Relaxed structures: Pm-3n Cr3Si(111) on P63/mmc Mg(0001)

1 cell of Cr3Si(111) on 4 of Mg(0001), with [01-1] along [11-20]; the film is strained by −0.5% and −0.5% in the plane and +0.4% along its normal. The learned potential PET-MAD placed the film on the substrate, for up to three pairs of terminations. DFT then relaxed up to 6 Å on each side of the interface, with the rest of the substrate held and the rest of the film rigid, and the same atoms of each slab alone.

The interface (27 Cr, 20 Mg and 9 Si atoms), relaxed in r2SCAN+rVV10:
56
Lattice="6.2835 0 0 -3.1418 5.4417 0 0 0 38.4" pbc="T T F"
Mg 1.571 0.907 7.559
Mg 4.713 0.907 7.559
Mg 0 3.628 7.559
Mg 3.142 3.628 7.559
Mg 0.001 1.813 10.175
Mg 3.143 1.813 10.175
Mg -1.57 4.534 10.175
Mg 1.572 4.534 10.175
Mg 1.571 0.907 12.772
Mg 4.713 0.907 12.772
Mg 0 3.628 12.772
Mg 3.142 3.628 12.772
Mg 3.189 1.803 15.336
Mg -0.017 1.852 15.336
Mg -1.599 4.492 15.334
Mg 1.57 4.53 15.481
Mg 1.572 0.893 17.636
Mg 5.022 0.849 18.195
Mg 2.947 3.372 18.195
Mg -0.115 3.901 18.194
Cr 2.997 1.025 20
Cr 0.745 2.058 20.005
Cr -2.164 5.028 20.003
Si 4.716 2.703 20.49
Cr 5.544 0.386 21.1
Cr 2.299 3.151 21.101
Cr 0.031 4.575 21.099
Si 1.579 0.89 21.955
Cr 3.965 1.36 22.48
Cr -0.025 2.721 22.477
Cr 3.934 4.028 22.48
Si 1.577 4.516 23.081
Cr -0.015 0.895 23.773
Cr 2.381 2.263 23.774
Cr -0.775 4.947 23.773
Si 4.721 2.702 24.453
Cr 3.934 0.422 25.061
Cr 0.804 3.164 25.061
Cr 3.137 4.523 25.059
Si 1.578 0.89 25.706
Cr -0.763 1.335 26.372
Cr 3.136 2.693 26.372
Cr -0.781 4.08 26.373
Si 1.577 4.517 27.048
Cr 3.132 0.901 27.639
Cr 0.789 2.227 27.64
Cr -2.33 4.977 27.637
Si 4.719 2.703 28.235
Cr 5.426 0.485 29.026
Cr 2.445 3.199 29.021
Cr 0.001 4.425 29.023
Si 1.577 0.887 29.54
Cr 3.95 1.36 30.141
Cr -0.012 2.706 30.141
Cr 3.941 4.041 30.142
Si 1.577 4.513 30.92

The strained slab of Pm-3n Cr3Si(111) alone (27 Cr and 9 Si atoms), relaxed in r2SCAN+rVV10:
36
Lattice="6.2835 0 0 -3.1418 5.4417 0 0 0 24" pbc="T T F"
Cr 3.096 0.947 6.531
Cr 0.77 2.179 6.532
Cr -2.282 4.988 6.533
Si 4.719 2.705 7.006
Cr 5.591 0.378 7.59
Cr 2.267 3.115 7.585
Cr 0.012 4.626 7.585
Si 1.577 0.892 8.432
Cr 3.955 1.373 8.992
Cr -0.031 2.711 8.991
Cr 3.945 4.031 8.993
Si 1.573 4.519 9.564
Cr -0.014 0.903 10.271
Cr 2.385 2.261 10.271
Cr -0.784 4.949 10.27
Si 4.719 2.704 10.961
Cr 3.938 0.42 11.562
Cr 0.803 3.173 11.561
Cr 3.129 4.522 11.56
Si 1.576 0.892 12.207
Cr -0.765 1.337 12.873
Cr 3.134 2.695 12.873
Cr -0.783 4.082 12.874
Si 1.576 4.519 13.549
Cr 3.131 0.903 14.14
Cr 0.787 2.229 14.14
Cr -2.332 4.979 14.138
Si 4.717 2.705 14.735
Cr 5.425 0.487 15.527
Cr 2.443 3.201 15.522
Cr 0 4.427 15.524
Si 1.575 0.89 16.041
Cr 3.948 1.362 16.642
Cr -0.014 2.708 16.642
Cr 3.939 4.043 16.643
Si 1.575 4.515 17.421

The interface (27 Cr, 20 Mg and 9 Si atoms), relaxed in r2SCAN+rVV10:
56
Lattice="6.2835 0 0 -3.1418 5.4417 0 0 0 35.84" pbc="T T F"
Mg 1.571 0.907 6.564
Mg 4.713 0.907 6.564
Mg 0 3.628 6.564
Mg 3.142 3.628 6.564
Mg 0.001 1.813 9.18
Mg 3.143 1.813 9.18
Mg -1.57 4.534 9.18
Mg 1.572 4.534 9.18
Mg 1.571 0.907 11.777
Mg 4.713 0.907 11.777
Mg 0 3.628 11.777
Mg 3.142 3.628 11.777
Mg 1.536 4.519 14.349
Mg 0.02 1.797 14.352
Mg 3.141 1.842 14.35
Mg -1.573 4.53 14.422
Mg 4.703 0.902 16.782
Mg 1.806 1.01 17.045
Mg -0.036 3.357 17.049
Mg 2.916 3.78 17.049
Si -1.579 4.532 18.706
Cr -0.107 0.968 19.185
Cr 3.905 2.143 19.19
Cr 0.89 5.031 19.188
Si 1.558 2.712 19.744
Cr 2.402 0.451 20.445
Cr -0.821 3.111 20.436
Cr 3.096 4.573 20.441
Si 4.702 0.899 21.165
Cr 0.784 1.376 21.755
Cr 3.104 2.708 21.755
Cr 0.792 4.05 21.759
Si -1.582 4.524 22.362
Cr 3.12 0.898 23.048
Cr 2.348 4.969 23.048
Cr -0.791 2.265 23.05
Si 1.56 2.71 23.714
Cr 0.775 0.443 24.347
Cr 3.915 3.167 24.347
Cr -0.012 4.524 24.347
Si 4.701 0.899 24.972
Cr 2.363 1.339 25.629
Cr -0.032 2.703 25.63
Cr 2.345 4.095 25.631
Si -1.583 4.527 26.303
Cr -0.036 0.907 26.922
Cr 3.92 2.233 26.921
Cr 0.793 4.996 26.92
Si 1.559 2.713 27.439
Cr 2.244 0.5 28.298
Cr -0.699 3.227 28.293
Cr 3.133 4.41 28.296
Si 4.701 0.897 28.871
Cr 0.792 1.417 29.346
Cr 3.068 2.691 29.345
Cr 0.819 4.025 29.345

The strained slab of Pm-3n Cr3Si(111) alone (27 Cr and 9 Si atoms), relaxed in r2SCAN+rVV10:
36
Lattice="6.2835 0 0 -3.1418 5.4417 0 0 0 24" pbc="T T F"
Si -1.582 4.528 6.596
Cr -0.046 0.96 7.316
Cr 3.877 2.202 7.321
Cr 0.849 4.979 7.321
Si 1.558 2.712 7.925
Cr 2.44 0.396 8.458
Cr -0.887 3.108 8.454
Cr 3.124 4.633 8.457
Si 4.702 0.899 9.228
Cr 0.776 1.367 9.846
Cr 3.117 2.706 9.846
Cr 0.788 4.064 9.848
Si -1.583 4.526 10.423
Cr 3.114 0.904 11.108
Cr -0.781 2.271 11.11
Cr 2.345 4.961 11.108
Si 1.561 2.711 11.793
Cr 0.775 0.444 12.42
Cr 3.915 3.168 12.42
Cr -0.011 4.524 12.42
Si 4.701 0.9 13.045
Cr 2.363 1.34 13.702
Cr -0.031 2.704 13.703
Cr 2.346 4.095 13.704
Si -1.583 4.528 14.376
Cr -0.036 0.908 14.995
Cr 3.92 2.234 14.994
Cr 0.794 4.997 14.993
Si 1.56 2.714 15.512
Cr 2.244 0.501 16.371
Cr -0.699 3.228 16.366
Cr 3.134 4.41 16.369
Si 4.702 0.898 16.944
Cr 0.793 1.418 17.419
Cr 3.069 2.691 17.419
Cr 0.819 4.026 17.419
